Computed properties of Sc10Sb3As5Se2 (Pm)

This crystal was modelled from Sc5Sb4Te (I4/m; itself a constructed crystal) by replacing Te by Se, then replacing 62.5% of the Sb by As in an ordered pattern.

We optimised the atoms and lattice with plane-wave r2SCAN, keeping the symmetry. For comparison we relaxed it with the hybrid HSE06 and PBEsol.

Computing times, on virtual CPUs of a shared AMD EPYC server
Method | k-points | One run
r2SCAN | 5×3×3 | 90 s on 2 CPUs
PBEsol | 5×3×3 | 1.9 min on 1 CPU
r2SCAN+SOC | 5×3×3 | 2.2 min on 4 CPUs
HSE06 | 5×3×3 | 2.4 min on 8 CPUs
HISS | 5×3×3 | 1.9 min on 8 CPUs
One run is the wall time to compute the 20-atom cell from scratch, at fixed geometry with those k-points, plus any analysis of its bands, orbitals and charges, which differs between methods.

HSE06 tends to make a metal's bands too wide and its moments too large, so a GGA is often nearer to measurement. The density of states is a broadened average over interpolated bands, and can be 20% or more from the value at the Fermi level itself.

The crystal is monoclinic (Pm). Its primitive cell in extended XYZ format, in Å:
20
Lattice="0 0 5.6169 -8.8348 -0.0079 0 -0.0079 -8.8596 0" pbc="T T T"
Sc -0.01 -8.852 0
Sc -4.448 -4.552 2.808
Sc -5.233 -7.175 0
Sc -0.786 -2.773 2.808
Sc -7.921 -6.145 2.808
Sc -3.63 -1.663 0
Sc -6.978 -3.434 0
Sc -2.702 -7.859 2.808
Sc -6.233 -0.874 2.808
Sc -1.862 -5.431 0
As -2.641 -7.998 0
As -7.006 -3.543 2.808
As -1.783 -5.325 2.808
As -6.225 -0.844 0
As -5.324 -7.109 2.808
Sb -7.926 -6.172 0
Sb -3.52 -1.799 2.808
Sb -0.917 -2.687 0
Se -0.03 -8.843 2.808
Se -4.424 -4.45 0

Formation energy (eV/atom): r2SCAN gives −1.517, HSE06 gives −1.502, PBEsol gives −1.343
Volume per atom (Å³): r2SCAN gives 21.98, HSE06 gives 21.83, PBEsol gives 21.17
Density of states within 0.4 eV of E_F (states/eV per atom): r2SCAN gives 0.28, HSE06 gives 0.22, PBEsol gives 0.29

It has no band gap in r2SCAN, and the states at the Fermi level are mainly Sc d. It has none in HSE06 or HISS either.

At 0 K, the machine-learned potential PET-OMAD-S finds no imaginary vibration in a supercell of 40 atoms. Its r2SCAN energy of mixing from Sc5Sb4Se and Sc5As4Se in the I4/m structure is +27 meV/atom.